Relaxed point defects in GeSn2O6 (P21/c)

Each is one defect in a periodic cell, named by the atoms that it adds and removes. Nearby atoms may have rearranged, and its site needn't be the most stable one. Unless it was free, the lattice is the bulk crystal's, which may come from another functional.

One O vacancy (Ge10O59Sn20, charge +2), relaxed in r2SCAN:
89
Lattice="-8.0212 0 5.5055 -7.4219 -4.666 -5.5914 -0.2997 -9.3319 5.5484" pbc="T T T"
O -6.823 -5.644 -4.012
Ge -7.561 -7.051 -2.882
O -9.235 -6.186 -2.944
O -5.882 -3.148 -2.675
Sn -10.115 -4.621 -1.909
O -8.31 -8.36 -1.636
O -8.293 -3.691 -1.562
O -6.999 -10.691 -1.276
O -6.906 -6.105 -1.329
Sn -5.105 -7.051 -0.994
Sn -5.182 -2.299 -0.943
O -10.984 -7.852 -0.82
O -3.327 -3.197 -0.778
O -9.41 -10.135 -0.175
Ge -7.602 -4.877 -0.237
O -1.669 -0.833 -0.162
Ge -7.725 -9.333 -0.064
O -9.368 -5.409 -0.129
Ge -7.737 -13.957 0.019
O -6.047 -8.517 0.078
O -6.143 -3.798 0.127
O -12.087 -6.109 0.702
O -4.434 -6.131 0.709
O -4.417 -1.465 0.736
Sn -10.272 -11.684 0.854
Sn -10.245 -7.019 0.875
Sn -2.562 -2.344 0.911
O -8.478 -12.649 1.191
O -8.446 -7.954 1.164
O -7.152 -10.296 1.525
O -7.197 -5.558 1.505
Sn -13.04 -9.378 1.783
Sn -13.038 -4.688 1.785
Sn -5.351 -4.68 1.833
Sn -5.374 -9.312 1.853
O -11.18 -8.471 1.945
O -11.11 -3.792 1.921
O -11.185 -13.129 1.955
O -3.454 -8.509 1.958
O -3.489 -3.79 1.992
O -9.558 -10.892 2.613
O -9.566 -6.189 2.623
O -1.849 -6.207 2.638
Ge -7.856 -11.645 2.727
O -13.89 -7.833 2.782
Ge -7.897 -6.997 2.751
O -6.195 -7.757 2.86
O -6.208 -3.106 2.889
Ge -7.812 -2.169 2.974
O -12.276 -10.206 3.477
O -4.532 -10.223 3.477
O -12.266 -5.524 3.462
O -4.576 -5.516 3.516
O -4.545 -0.863 3.527
Sn -10.403 -9.334 3.606
Sn -10.418 -4.632 3.647
Sn -2.705 -9.285 3.681
Sn -2.697 -4.649 3.663
O -8.618 -8.368 3.95
O -8.597 -3.655 3.895
O -7.27 -10.666 4.288
O -7.288 -6.007 4.285
O -7.207 -1.291 4.416
Sn -13.238 -11.651 4.528
Sn -5.49 -6.963 4.621
Sn -5.404 -2.33 4.634
O -11.349 -12.512 4.749
O -11.292 -7.893 4.725
O -3.631 -7.862 4.765
O -9.688 -10.205 5.368
O -9.696 -5.46 5.369
Ge -8.025 -9.333 5.511
Ge -8.006 -4.678 5.504
O -14.07 -13.153 5.628
O -6.345 -8.542 5.648
O -6.325 -3.863 5.63
O -12.551 -10.764 6.228
O -4.707 -6.142 6.292
Sn -10.754 -11.547 6.42
Sn -10.575 -7.009 6.405
O -8.781 -8.006 6.717
O -8.771 -3.318 6.676
O -7.446 -10.385 7.087
O -7.428 -5.661 7.055
Sn -5.617 -9.367 7.385
O -9.805 -10.927 8.1
Ge -8.183 -7.005 8.262
O -6.507 -7.833 8.396
O -8.912 -8.376 9.486

One O vacancy (Ge10O59Sn20, charge +1, atomic moments summing to 0.7 μB), loosely relaxed in r2SCAN:
89
Lattice="-8.0212 0 5.5055 -7.4219 -4.666 -5.5914 -0.2997 -9.3319 5.5484" pbc="T T T"
O -6.826 -5.648 -4.015
Ge -7.565 -7.045 -2.874
O -9.243 -6.195 -2.942
O -5.888 -3.151 -2.672
Sn -10.122 -4.632 -1.922
O -8.308 -8.362 -1.632
O -8.303 -3.694 -1.584
O -6.98 -10.685 -1.262
O -6.928 -6.094 -1.308
Sn -5.123 -7.04 -0.974
Sn -5.187 -2.295 -0.942
O -11.001 -7.856 -0.824
O -3.339 -3.208 -0.77
O -9.406 -10.134 -0.176
Ge -7.632 -4.844 -0.214
Ge -7.719 -9.336 -0.062
O -9.385 -5.429 -0.144
O -1.68 -0.81 -0.134
Ge -7.734 -13.965 0
O -6.029 -8.537 0.078
O -6.141 -3.798 0.123
O -12.107 -6.125 0.698
O -4.434 -6.118 0.716
O -4.421 -1.464 0.739
Sn -10.27 -11.682 0.855
Sn -10.254 -7.022 0.869
Sn -2.562 -2.344 0.904
O -8.445 -7.962 1.15
O -8.473 -12.646 1.186
O -7.127 -10.311 1.513
O -7.19 -5.575 1.506
Sn -13.042 -9.375 1.785
Sn -5.331 -9.351 1.834
Sn -13.042 -4.693 1.79
Sn -5.354 -4.673 1.833
O -11.185 -13.136 1.938
O -11.181 -8.472 1.946
O -11.155 -3.821 1.946
O -3.471 -8.461 1.984
O -3.486 -3.789 1.993
O -9.555 -10.875 2.605
O -9.564 -6.198 2.614
O -1.84 -6.195 2.646
Ge -7.857 -11.645 2.726
Ge -7.884 -7.002 2.735
O -13.896 -7.829 2.793
O -6.185 -7.778 2.842
O -6.214 -3.115 2.881
Ge -7.861 -2.207 2.9
O -12.276 -10.195 3.479
O -4.553 -10.197 3.51
O -12.282 -5.54 3.473
O -4.574 -5.515 3.512
O -4.551 -0.876 3.512
Sn -10.405 -9.32 3.618
Sn -10.428 -4.645 3.646
Sn -2.707 -9.277 3.685
Sn -2.698 -4.645 3.664
O -8.609 -8.353 3.933
O -8.618 -3.67 3.923
O -7.275 -10.665 4.281
O -7.282 -6.008 4.28
O -7.241 -1.313 4.372
Sn -13.207 -11.639 4.565
Sn -5.486 -6.967 4.604
Sn -5.433 -2.326 4.621
O -11.354 -12.537 4.716
O -11.301 -7.875 4.728
O -3.623 -7.848 4.764
O -9.689 -10.149 5.362
O -9.703 -5.47 5.373
Ge -8.026 -9.317 5.502
Ge -8.012 -4.678 5.501
O -14.068 -13.166 5.622
O -6.343 -8.525 5.641
O -6.331 -3.862 5.634
O -12.42 -10.802 6.252
O -4.708 -6.137 6.285
Sn -10.572 -11.68 6.405
Sn -10.576 -7.007 6.414
O -8.774 -7.984 6.72
O -8.774 -3.319 6.686
O -7.444 -10.348 7.071
O -7.429 -5.654 7.06
Sn -5.629 -9.356 7.384
O -9.853 -10.851 8.167
Ge -8.173 -7.002 8.276
O -6.492 -7.815 8.414
O -8.912 -8.352 9.499

One Ge vacancy (Ge9O60Sn20, charge -4), loosely relaxed in r2SCAN:
89
Lattice="-8.0212 0 5.5055 -7.4219 -4.666 -5.5914 -0.2997 -9.3319 5.5484" pbc="T T T"
O -6.789 -5.798 -3.835
O -9.287 -6.256 -2.889
Ge -7.556 -7.016 -2.802
O -5.885 -3.104 -2.663
Sn -10.081 -4.632 -1.955
O -8.327 -8.335 -1.572
O -8.298 -3.694 -1.543
O -6.945 -10.623 -1.274
O -7.003 -6.081 -1.138
Sn -5.174 -6.977 -0.954
Sn -5.176 -2.294 -0.941
O -11.091 -7.888 -0.818
O -3.372 -3.27 -0.752
O -9.392 -10.13 -0.179
O -9.43 -5.476 -0.163
O -1.861 -0.797 -0.091
Ge -7.691 -9.339 -0.043
Ge -7.723 -4.696 -0.023
O -6.021 -8.491 0.138
O -6.044 -3.873 0.079
O -12.14 -6.163 0.719
O -4.402 -6.128 0.726
Sn -10.181 -11.759 0.833
Sn -10.294 -7.033 0.843
O -4.498 -1.528 0.796
Sn -2.534 -2.32 0.878
O -8.472 -7.971 1.162
O -8.46 -3.341 1.175
O -8.471 -12.609 1.341
O -7.101 -10.269 1.535
O -7.12 -5.651 1.552
Sn -13.193 -4.689 1.725
Sn -13.049 -9.386 1.792
Sn -5.296 -4.68 1.813
O -11.219 -13.131 1.939
Sn -5.277 -9.351 1.859
O -11.217 -3.806 1.932
O -11.212 -8.442 1.979
O -3.437 -8.445 2.03
O -3.455 -3.781 1.983
O -1.811 -6.049 2.54
O -9.583 -10.792 2.617
O -9.563 -6.193 2.584
Ge -7.887 -11.644 2.738
Ge -7.872 -7 2.731
Ge -7.856 -2.356 2.724
O -6.16 -3.208 2.845
O -13.933 -7.952 2.923
O -6.18 -7.807 2.879
O -12.306 -5.555 3.432
O -12.288 -10.219 3.48
O -4.526 -10.194 3.53
O -4.532 -5.557 3.483
O -4.524 -0.869 3.523
Sn -10.447 -9.321 3.649
Sn -10.466 -4.649 3.603
Sn -2.55 -9.311 3.736
Sn -2.695 -4.614 3.671
O -8.623 -8.349 3.91
O -8.642 -3.732 3.928
O -7.273 -1.391 4.121
O -7.283 -10.658 4.287
O -7.271 -6.029 4.3
Sn -13.21 -11.68 4.584
Sn -5.448 -6.967 4.619
Sn -5.563 -2.241 4.629
O -11.245 -12.472 4.666
O -11.341 -7.872 4.737
O -3.603 -7.837 4.743
O -9.722 -5.509 5.325
O -9.699 -10.127 5.384
Ge -8.019 -9.304 5.485
Ge -8.052 -4.661 5.505
O -13.882 -13.202 5.553
O -6.313 -8.524 5.625
O -6.351 -3.87 5.642
O -12.371 -10.73 6.214
O -4.652 -6.111 6.28
Sn -10.568 -11.705 6.402
Sn -10.568 -7.023 6.416
O -8.74 -7.918 6.6
O -8.798 -3.377 6.736
O -7.445 -10.306 7.005
O -7.416 -5.665 7.035
Sn -5.663 -9.368 7.417
O -9.858 -10.896 8.125
Ge -8.187 -6.984 8.263
O -6.456 -7.744 8.351
O -8.953 -8.203 9.296

One Ge vacancy (Ge9O60Sn20, charge -3, atomic moments summing to 0.8 μB), loosely relaxed in r2SCAN:
89
Lattice="-8.0212 0 5.5055 -7.4219 -4.666 -5.5914 -0.2997 -9.3319 5.5484" pbc="T T T"
O -6.798 -5.794 -3.858
O -9.282 -6.244 -2.897
Ge -7.571 -7.026 -2.787
O -5.888 -3.112 -2.661
Sn -10.094 -4.638 -1.939
O -8.331 -8.341 -1.572
O -8.307 -3.692 -1.553
O -6.953 -10.628 -1.277
O -7.003 -6.071 -1.157
Sn -5.176 -6.974 -0.952
Sn -5.173 -2.299 -0.938
O -11.089 -7.884 -0.815
O -3.364 -3.265 -0.755
O -9.392 -10.137 -0.176
O -9.43 -5.477 -0.162
O -1.824 -0.804 -0.091
Ge -7.697 -9.336 -0.037
Ge -7.724 -4.693 -0.025
O -6.024 -8.496 0.129
O -6.045 -3.871 0.08
O -12.151 -6.153 0.711
O -4.4 -6.128 0.726
Sn -10.187 -11.75 0.843
Sn -10.295 -7.03 0.848
O -4.476 -1.517 0.785
Sn -2.532 -2.331 0.879
O -8.474 -7.973 1.164
O -8.465 -3.339 1.169
O -8.444 -12.609 1.32
O -7.105 -10.277 1.534
O -7.12 -5.652 1.546
Sn -13.17 -4.673 1.728
Sn -13.043 -9.38 1.785
Sn -5.301 -4.682 1.816
O -11.204 -13.134 1.943
Sn -5.281 -9.349 1.857
O -11.215 -3.801 1.934
O -11.212 -8.44 1.978
O -3.434 -8.448 2.033
O -3.454 -3.785 1.987
O -9.579 -10.802 2.617
O -9.563 -6.191 2.586
O -1.812 -6.077 2.562
Ge -7.883 -11.64 2.75
Ge -7.872 -7 2.731
Ge -7.86 -2.36 2.713
O -6.164 -3.197 2.845
O -13.932 -7.923 2.901
O -6.18 -7.809 2.876
O -12.309 -5.551 3.429
O -12.288 -10.215 3.475
O -4.528 -10.199 3.528
O -4.531 -5.56 3.485
O -4.54 -0.866 3.519
Sn -10.442 -9.318 3.647
Sn -10.462 -4.651 3.605
Sn -2.573 -9.326 3.734
Sn -2.7 -4.62 3.677
O -8.622 -8.348 3.916
O -8.638 -3.723 3.928
O -7.299 -1.391 4.142
O -7.278 -10.66 4.293
O -7.268 -6.027 4.298
Sn -13.212 -11.668 4.583
Sn -5.448 -6.97 4.614
Sn -5.557 -2.25 4.62
O -11.268 -12.483 4.677
O -11.343 -7.873 4.736
O -3.592 -7.847 4.75
O -9.719 -5.504 5.333
O -9.698 -10.129 5.382
Ge -8.019 -9.307 5.487
Ge -8.046 -4.664 5.499
O -13.92 -13.196 5.553
O -6.313 -8.523 5.624
O -6.352 -3.863 5.639
O -12.379 -10.735 6.217
O -4.654 -6.116 6.278
Sn -10.57 -11.7 6.401
Sn -10.568 -7.026 6.414
O -8.74 -7.929 6.62
O -8.791 -3.371 6.739
O -7.437 -10.308 7.016
O -7.412 -5.659 7.034
Sn -5.649 -9.362 7.401
O -9.855 -10.888 8.123
Ge -8.172 -6.974 8.249
O -6.461 -7.756 8.359
O -8.946 -8.206 9.319

One Sn vacancy (Ge10O60Sn19, charge -4), loosely relaxed in r2SCAN:
89
Lattice="-8.0212 0 5.5055 -7.4219 -4.666 -5.5914 -0.2997 -9.3319 5.5484" pbc="T T T"
Ge -7.331 -4.688 -5.455
O -6.896 -5.747 -4.058
Ge -7.545 -6.938 -2.877
O -9.314 -6.222 -2.927
O -5.899 -3.058 -2.734
Sn -10.126 -4.645 -1.903
O -8.318 -8.342 -1.628
O -8.322 -3.692 -1.602
O -6.969 -10.653 -1.281
O -7.019 -6.045 -1.227
Sn -5.164 -6.916 -0.987
Sn -5.153 -2.37 -1.043
O -11.042 -7.888 -0.843
O -3.272 -3.153 -0.8
O -9.397 -10.145 -0.199
O -9.4 -5.464 -0.163
Ge -7.711 -9.291 -0.073
Ge -7.708 -4.672 -0.058
O -1.681 -0.766 -0.12
O -6.036 -8.469 0.086
O -6.014 -3.879 0.09
O -4.435 -1.472 0.697
O -12.123 -6.175 0.768
O -4.44 -6.179 0.808
Sn -10.251 -11.679 0.851
Sn -10.338 -6.996 0.88
Sn -2.55 -2.327 0.881
O -8.491 -7.965 1.14
O -8.382 -3.279 1.139
O -8.469 -12.628 1.177
O -0.806 -3.376 1.209
O -7.133 -10.258 1.484
O -7.131 -5.644 1.538
Sn -13.072 -9.366 1.808
Sn -5.306 -9.355 1.806
O -11.173 -13.142 1.928
Sn -5.335 -4.677 1.85
O -11.075 -3.797 1.908
O -11.176 -8.535 1.963
O -3.454 -8.438 2.012
O -3.475 -3.801 1.959
O -9.532 -10.86 2.599
O -9.548 -6.23 2.612
O -1.839 -6.169 2.619
Ge -7.826 -11.68 2.725
Ge -7.89 -7.023 2.718
O -13.946 -7.864 2.849
Ge -7.856 -2.357 2.751
O -6.199 -7.828 2.868
O -6.155 -3.132 2.913
O -12.306 -10.263 3.466
O -4.536 -10.157 3.512
O -4.547 -5.547 3.513
O -4.558 -0.867 3.502
O -12.246 -5.529 3.576
Sn -10.508 -4.653 3.55
Sn -10.452 -9.367 3.662
Sn -2.654 -9.299 3.673
Sn -2.688 -4.614 3.653
O -8.639 -8.372 3.941
O -8.624 -3.716 3.917
O -7.278 -10.655 4.342
O -7.28 -6.038 4.284
O -7.309 -1.375 4.288
Sn -13.235 -11.719 4.624
Sn -5.477 -6.975 4.604
O -11.301 -12.481 4.667
Sn -5.506 -2.219 4.731
O -11.363 -7.943 4.767
O -3.615 -7.861 4.769
O -9.718 -5.498 5.332
O -9.704 -10.167 5.391
O -14.059 -13.244 5.516
Ge -8.019 -9.352 5.507
Ge -8.06 -4.668 5.482
O -6.343 -8.497 5.647
O -6.363 -3.89 5.637
O -12.386 -10.734 6.195
O -4.705 -6.129 6.284
Sn -10.562 -11.729 6.421
Sn -10.578 -7.01 6.385
O -8.779 -7.985 6.7
O -7.442 -5.673 7.048
O -7.42 -10.293 7.091
Sn -5.622 -9.363 7.373
O -9.809 -10.823 8.136
Ge -8.177 -7.01 8.283
O -6.475 -7.786 8.366
O -8.918 -8.314 9.475

One Sn vacancy (Ge10O60Sn19, charge -3, atomic moments summing to 0.8 μB), loosely relaxed in r2SCAN:
89
Lattice="-8.0212 0 5.5055 -7.4219 -4.666 -5.5914 -0.2997 -9.3319 5.5484" pbc="T T T"
Ge -7.349 -4.674 -5.485
O -6.882 -5.762 -4.073
Ge -7.559 -6.959 -2.854
O -9.302 -6.214 -2.934
O -5.91 -3.085 -2.728
Sn -10.123 -4.643 -1.906
O -8.325 -8.342 -1.622
O -8.326 -3.689 -1.597
O -6.972 -10.659 -1.276
O -7.011 -6.039 -1.238
Sn -5.167 -6.936 -0.987
Sn -5.16 -2.367 -1.041
O -11.052 -7.882 -0.827
O -3.287 -3.18 -0.794
O -9.401 -10.145 -0.194
O -9.4 -5.471 -0.166
Ge -7.714 -9.304 -0.066
Ge -7.711 -4.669 -0.054
O -1.68 -0.775 -0.125
O -6.038 -8.477 0.087
O -6.019 -3.876 0.089
O -4.436 -1.475 0.697
O -12.103 -6.12 0.771
O -4.426 -6.147 0.767
Sn -10.253 -11.687 0.851
Sn -10.314 -7.006 0.879
Sn -2.556 -2.33 0.879
O -8.485 -7.971 1.147
O -8.396 -3.288 1.145
O -8.468 -12.642 1.178
O -7.131 -10.269 1.49
O -7.127 -5.647 1.533
Sn -13.072 -9.38 1.812
Sn -5.309 -9.358 1.809
Sn -5.334 -4.67 1.847
O -11.175 -13.148 1.929
O -11.101 -3.785 1.923
O -11.19 -8.513 1.963
O -3.46 -8.433 2.007
O -3.47 -3.796 1.971
O -9.535 -10.862 2.595
O -9.545 -6.222 2.61
O -1.838 -6.169 2.621
Ge -7.831 -11.677 2.73
Ge -7.883 -7.021 2.723
Ge -7.856 -2.351 2.746
O -13.944 -7.861 2.845
O -6.195 -7.824 2.867
O -6.158 -3.128 2.914
O -12.301 -10.258 3.472
O -4.537 -10.167 3.509
O -12.252 -5.534 3.53
O -4.549 -5.549 3.505
O -4.556 -0.871 3.511
Sn -10.481 -4.646 3.556
Sn -10.446 -9.36 3.653
Sn -2.662 -9.3 3.669
Sn -2.697 -4.622 3.662
O -8.638 -8.366 3.94
O -8.618 -3.707 3.921
O -7.279 -10.655 4.336
O -7.276 -6.033 4.287
O -7.307 -1.368 4.297
Sn -13.234 -11.715 4.624
Sn -5.475 -6.979 4.604
O -11.309 -12.493 4.676
Sn -5.504 -2.224 4.725
O -11.357 -7.925 4.753
O -3.613 -7.864 4.767
O -9.716 -5.486 5.335
O -9.705 -10.16 5.387
O -14.056 -13.251 5.53
Ge -8.02 -9.348 5.506
Ge -8.047 -4.669 5.481
O -6.343 -8.5 5.65
O -6.352 -3.879 5.645
O -12.388 -10.74 6.199
O -4.702 -6.131 6.284
Sn -10.562 -11.725 6.412
Sn -10.573 -7.01 6.384
O -8.777 -7.983 6.701
O -8.81 -3.355 6.71
O -7.443 -5.669 7.048
O -7.425 -10.295 7.094
Sn -5.623 -9.367 7.375
O -9.821 -10.836 8.138
Ge -8.178 -7.011 8.283
O -6.477 -7.791 8.377
O -8.919 -8.323 9.476

One interstitial O atom (Ge10O61Sn20, charge -2), loosely relaxed in r2SCAN:
91
Lattice="-8.0212 0 5.5055 -7.4219 -4.666 -5.5914 -0.2997 -9.3319 5.5484" pbc="T T T"
O -6.815 -5.634 -4.024
O -9.269 -6.175 -2.954
Ge -7.567 -6.961 -2.832
O -6.052 -3.299 -2.519
Sn -10.14 -4.647 -1.886
O -8.343 -8.333 -1.607
O -8.387 -3.658 -1.548
O -6.99 -10.671 -1.234
O -7.014 -6.004 -1.244
Sn -5.199 -6.917 -0.962
Sn -5.179 -2.331 -0.943
O -11.095 -7.899 -0.772
O -3.325 -3.231 -0.772
O -9.421 -10.147 -0.178
O -9.427 -5.524 -0.166
O -1.716 -0.825 -0.124
Ge -7.748 -9.303 -0.029
Ge -7.768 -4.652 -0.004
Ge -0.04 -0.041 0.014
O -6.075 -8.48 0.087
O -6.075 -3.835 0.141
O -12.167 -6.116 0.719
O -4.413 -6.074 0.714
O -4.407 -1.442 0.72
Sn -10.299 -11.659 0.897
Sn -10.324 -7.036 0.917
Sn -2.564 -2.369 0.909
O -8.486 -12.638 1.183
O -8.504 -7.991 1.159
O -8.502 -3.312 1.182
O -7.163 -10.287 1.523
O -7.147 -5.675 1.531
Sn -5.231 -9.513 1.688
Sn -12.999 -4.474 1.701
Sn -13.052 -9.355 1.751
Sn -5.364 -4.699 1.853
O -10.984 -3.971 1.917
O -11.21 -13.118 1.983
O -11.208 -8.484 2.035
O -3.499 -3.777 2.021
O -3.543 -8.321 2.125
O -9.583 -10.829 2.626
O -9.542 -6.244 2.632
O -1.823 -6.162 2.65
Ge -7.884 -7.094 2.747
Ge -7.903 -2.371 2.707
Ge -7.908 -11.643 2.766
O -6.202 -7.907 2.843
O -13.931 -7.827 2.833
O -6.204 -3.163 2.89
O -12.306 -10.389 3.274
O -12.343 -5.465 3.427
O -4.524 -10.244 3.472
O -4.538 -5.582 3.476
O -4.553 -0.915 3.497
Sn -2.709 -9.298 3.686
Sn -10.431 -4.723 3.664
Sn -2.713 -4.627 3.69
Sn -10.575 -9.401 3.835
O -8.637 -3.73 3.947
O -8.673 -8.385 3.972
O -7.204 -10.638 4.254
O -7.269 -6.056 4.289
O -7.358 -1.421 4.274
Sn -5.464 -7.034 4.546
Sn -13.213 -11.61 4.647
O -11.293 -7.676 4.646
Sn -5.524 -2.275 4.634
O -11.383 -12.564 4.752
O -3.631 -7.922 4.839
O -9.505 -10.327 5.327
O -14.101 -13.374 5.4
O -9.708 -5.48 5.418
Ge -7.995 -9.347 5.486
Ge -8.027 -4.687 5.498
O -6.365 -3.851 5.631
O -11.863 -10.009 5.655
O -6.345 -8.506 5.665
O -4.71 -6.094 6.19
Sn -10.695 -11.635 6.432
Sn -10.596 -7.017 6.437
O -12.941 -11.671 6.716
O -8.805 -8.011 6.736
O -8.778 -3.309 6.719
O -7.409 -10.328 7.078
O -7.437 -5.659 7.057
Sn -5.641 -9.346 7.404
O -9.885 -10.843 8.146
Ge -8.176 -7.01 8.292
O -6.517 -7.818 8.439
O -8.951 -8.349 9.504

One interstitial O atom (Ge10O61Sn20, charge -1, atomic moments summing to 0.9 μB), loosely relaxed in r2SCAN:
91
Lattice="-8.0212 0 5.5055 -7.4219 -4.666 -5.5914 -0.2997 -9.3319 5.5484" pbc="T T T"
O -6.838 -5.664 -4.019
O -9.274 -6.185 -2.945
Ge -7.582 -6.992 -2.82
O -5.995 -3.261 -2.59
Sn -10.141 -4.639 -1.892
O -8.339 -8.343 -1.603
O -8.364 -3.667 -1.568
O -7.017 -10.691 -1.243
O -7.001 -6.022 -1.244
Sn -5.194 -6.97 -0.955
Sn -5.171 -2.336 -0.949
O -11.072 -7.886 -0.802
O -3.327 -3.239 -0.762
O -9.438 -10.139 -0.173
O -9.428 -5.487 -0.163
O -1.712 -0.823 -0.132
Ge -7.756 -9.323 -0.026
Ge -7.741 -4.672 -0.033
Ge -0.033 -0.048 0.001
O -6.058 -8.539 0.08
O -6.063 -3.849 0.114
O -12.145 -6.138 0.711
O -4.411 -6.088 0.695
O -4.406 -1.456 0.721
Sn -10.283 -11.69 0.87
Sn -10.299 -7.034 0.88
Sn -2.559 -2.366 0.907
O -8.488 -7.953 1.14
O -8.46 -12.637 1.163
O -8.479 -3.33 1.186
O -7.138 -5.663 1.524
O -7.262 -10.206 1.603
Sn -13.045 -4.61 1.735
Sn -13.058 -9.369 1.777
Sn -5.305 -9.441 1.777
Sn -5.346 -4.701 1.836
O -11.207 -13.126 1.979
O -11.198 -8.483 1.989
O -11.135 -3.827 1.958
O -3.489 -3.789 2.006
O -3.569 -8.268 2.163
O -9.607 -10.886 2.622
O -9.559 -6.211 2.608
O -1.824 -6.163 2.639
Ge -7.898 -11.645 2.747
Ge -7.879 -7.04 2.732
Ge -7.88 -2.362 2.727
O -13.932 -7.832 2.829
O -6.201 -7.856 2.852
O -6.192 -3.164 2.877
O -12.312 -10.263 3.421
O -12.306 -5.535 3.429
O -4.519 -10.259 3.472
O -4.547 -5.561 3.491
O -4.562 -0.896 3.509
Sn -10.434 -4.687 3.644
Sn -10.465 -9.358 3.701
Sn -2.706 -9.302 3.666
Sn -2.708 -4.635 3.676
O -8.637 -8.358 3.939
O -8.635 -3.721 3.943
O -7.215 -10.663 4.264
O -7.271 -6.037 4.289
O -7.332 -1.42 4.285
Sn -13.24 -11.647 4.592
Sn -5.464 -7.006 4.569
Sn -5.506 -2.301 4.623
O -11.331 -7.832 4.717
O -11.389 -12.548 4.772
O -3.637 -7.926 4.831
O -9.538 -10.261 5.292
O -14.075 -13.393 5.442
O -9.712 -5.499 5.387
Ge -7.988 -9.336 5.483
Ge -8.031 -4.688 5.5
O -6.357 -3.862 5.641
O -6.338 -8.511 5.651
O -11.812 -10.115 5.957
O -4.715 -6.124 6.25
Sn -10.571 -11.67 6.415
Sn -10.597 -7.024 6.433
O -13.188 -11.47 6.597
O -8.802 -8.013 6.727
O -8.783 -3.326 6.72
O -7.411 -10.328 7.068
O -7.437 -5.666 7.059
Sn -5.634 -9.36 7.391
O -9.847 -10.847 8.15
Ge -8.187 -7.01 8.283
O -6.506 -7.81 8.412
O -8.938 -8.362 9.493

One interstitial Ge atom (Ge11O60Sn20, charge +4), loosely relaxed in r2SCAN:
91
Lattice="-8.0212 0 5.5055 -7.4219 -4.666 -5.5914 -0.2997 -9.3319 5.5484" pbc="T T T"
O -6.789 -5.652 -4.055
O -9.22 -6.183 -2.981
Ge -7.566 -7 -2.813
O -5.969 -3.102 -2.701
Sn -10.125 -4.747 -1.881
O -8.342 -8.349 -1.57
O -8.375 -3.715 -1.535
O -6.989 -6.008 -1.271
Sn -5.153 -6.887 -0.969
Sn -5.166 -2.33 -0.951
O -10.984 -7.984 -0.708
O -3.349 -3.259 -0.741
O -9.185 -10.366 -0.188
O -9.374 -5.543 -0.168
O -1.676 -0.936 -0.149
Ge -7.72 -11.666 -0.044
Ge -7.723 -4.694 0.007
Ge -7.75 -8.925 0.055
O -6.032 -8.395 0.116
O -6.055 -3.865 0.085
O -12.169 -6.014 0.585
O -4.358 -6.072 0.701
O -4.353 -1.461 0.691
Sn -10.354 -6.907 0.933
Sn -2.556 -2.445 0.93
Sn -10.47 -11.632 1.045
O -7.132 -10.362 1.247
O -8.505 -3.352 1.185
O -8.565 -12.586 1.285
O -8.573 -7.945 1.283
O -7.112 -5.689 1.52
Sn -5.266 -9.348 1.778
Sn -13.028 -9.249 1.753
Sn -5.313 -4.721 1.826
Sn -13.048 -4.604 1.772
O -11.212 -8.361 2.006
O -11.224 -3.707 1.985
O -11.266 -13.101 2.091
O -3.447 -8.422 2.056
O -3.471 -3.8 2.085
O -9.536 -10.761 2.638
O -9.549 -6.134 2.636
O -1.737 -6.227 2.662
Ge -7.859 -2.383 2.67
Ge -7.872 -6.947 2.797
O -6.182 -3.198 2.831
O -6.227 -7.881 2.858
O -13.934 -7.82 2.86
Ge -7.99 -11.719 2.974
O -12.184 -10.23 3.331
O -12.26 -5.534 3.383
O -4.559 -10.241 3.458
O -4.505 -5.628 3.478
O -4.521 -0.966 3.466
Sn -10.418 -4.612 3.64
Sn -2.74 -9.314 3.737
Sn -10.404 -9.212 3.665
Sn -2.682 -4.73 3.698
O -8.619 -3.642 3.947
O -8.614 -8.29 3.994
O -14.886 -10.745 4.14
O -7.16 -1.388 4.186
O -7.265 -10.65 4.291
O -0.88 -8.303 4.264
O -7.225 -5.979 4.281
Sn -12.982 -11.696 4.381
Sn -5.376 -2.424 4.533
Sn -5.466 -7.029 4.578
O -11.298 -12.645 4.805
O -11.381 -7.878 4.783
O -3.607 -7.901 4.896
O -9.692 -10.141 5.36
O -9.676 -5.467 5.381
Ge -7.978 -0.405 5.417
Ge -8.014 -9.333 5.508
Ge -8.008 -4.637 5.46
O -14.272 -12.97 5.612
O -6.358 -3.786 5.634
O -6.337 -8.524 5.657
O -12.426 -10.765 6.124
O -4.731 -6.015 6.209
Sn -10.564 -11.634 6.438
Sn -10.563 -7.002 6.419
O -8.764 -8.015 6.724
O -8.743 -3.329 6.742
O -7.417 -10.373 7.022
O -7.353 -5.618 6.997
Sn -5.625 -9.451 7.351
Ge -8.038 -6.942 8.035
O -9.805 -10.784 8.159
O -6.494 -7.902 8.379
